Relaxed crystal structures

Ba3CaTa2O9 (P-3m1), relaxed in HSE06:
{"group": "P-3m1", "cell": {"a": 5.901, "c": 7.297}, "sites": [["Ba", "1a", 0, 0, 0], ["Ba", "2d", "1/3", "2/3", 0.3306], ["Ca", "1b", 0, 0, 0.5], ["Ta", "2d", "1/3", "2/3", 0.8313], ["O", "3e", 0.5, 0, 0], ["O", "6i", 0.1773, 0.8227, 0.6877]]}

Mg2InTaO6 (R3), relaxed in HSE06:
{"group": "R3", "cell": {"a": 5.237, "c": 14.127}, "sites": [["Mg", "3a", 0, 0, 0], ["Mg", "3a", 0, 0, 0.5006], ["In", "3a", 0, 0, 0.2138], ["Ta", "3a", 0, 0, 0.7074], ["O", "9b", 0.0073, 0.7136, 0.6094], ["O", "9b", 0.0281, 0.3413, 0.7704]]}

Ca2AlTaO6 (P21/c), relaxed in HSE06:
{"group": "P2_1/c", "cell": {"a": 5.36, "b": 5.423, "c": 9.297, "beta": 125.08}, "sites": [["Ca", "4e", 0.2416, 0.0353, 0.749], ["Al", "2a", 0, 0, 0], ["Ta", "2d", 0.5, 0, 0.5], ["O", "4e", 0.1718, 0.2172, 0.4632], ["O", "4e", 0.2455, 0.7098, 0.4626], ["O", "4e", 0.3167, 0.0164, 0.2456]]}

Sr2ScTaO6 (P21/c), relaxed in HSE06:
{"group": "P2_1/c", "cell": {"a": 5.693, "b": 5.701, "c": 9.849, "beta": 125.26}, "sites": [["Sr", "4e", 0.2541, 0.0205, 0.7499], ["Sc", "2a", 0, 0, 0], ["Ta", "2d", 0.5, 0, 0.5], ["O", "4e", 0.1972, 0.0104, 0.2571], ["O", "4e", 0.2617, 0.7169, 0.0309], ["O", "4e", 0.3158, 0.2299, 0.0317]]}

Na3GeTaSi3O12 (Cc), relaxed in HSE06:
{"group": "Cc", "cell": {"a": 15.228, "b": 8.745, "c": 8.869, "beta": 124.35}, "sites": [["Na", "4a", 0, 0.0613, 0], ["Na", "4a", 0.0839, 0.2851, 0.7684], ["Na", "4a", 0.3227, 0.1117, 1.0349], ["Ge", "4a", 0.4263, 0.2462, 0.8502], ["Ta", "4a", 0.2192, 0.2541, 0.2218], ["Si", "4a", 0.1813, 0.122, 0.5493], ["Si", "4a", 0.3304, 0.4607, 1.0454], ["Si", "4a", 0.4633, 0.1038, 0.5346], ["O", "4a", 0.0684, 0.3128, 1.0676], ["O", "4a", 0.0723, 0.1924, 0.5082], ["O", "4a", 0.1748, 0.0653, 1.0627], ["O", "4a", 0.1962, 0.1404, 0.3825], ["O", "4a", 0.2438, 0.35, 1.0443], ["O", "4a", 0.2613, 0.4338, 0.3645], ["O", "4a", 0.2829, 0.1905, 0.7369], ["O", "4a", 0.3671, 0.1825, 0.3459], ["O", "4a", 0.3991, 0.4325, 0.7243], ["O", "4a", 0.4143, 0.3556, 1.0333], ["O", "4a", 0.4459, 0.1319, 0.696], ["O", "4a", 0.4657, 0.0787, 1.0137]]}

Na3GeTaSi3O12 (Ia-3), relaxed in HSE06:
{"group": "Ia-3", "cell": {"a": 11.93}, "sites": [["Na", "24d", 0.1253, 0, 0.25], ["Si", "24d", 0.3818, 0, 0.25], ["Ge", "8a", 0, 0, 0], ["Ta", "8b", 0.25, 0.25, 0.25], ["O", "48e", 0.036, 0.0425, 0.6497], ["O", "48e", 0.7935, 0.293, 0.5968]]}

Ca3Al3GeTaO12 (Ia-3), relaxed in HSE06:
{"group": "Ia-3", "cell": {"a": 12.231}, "sites": [["Ca", "24d", 0.1228, 0, 0.25], ["Al", "24d", 0.3791, 0, 0.25], ["Ge", "8a", 0, 0, 0], ["Ta", "8b", 0.25, 0.25, 0.25], ["O", "48e", 0.0317, 0.0459, 0.6465], ["O", "48e", 0.7969, 0.2841, 0.5995]]}
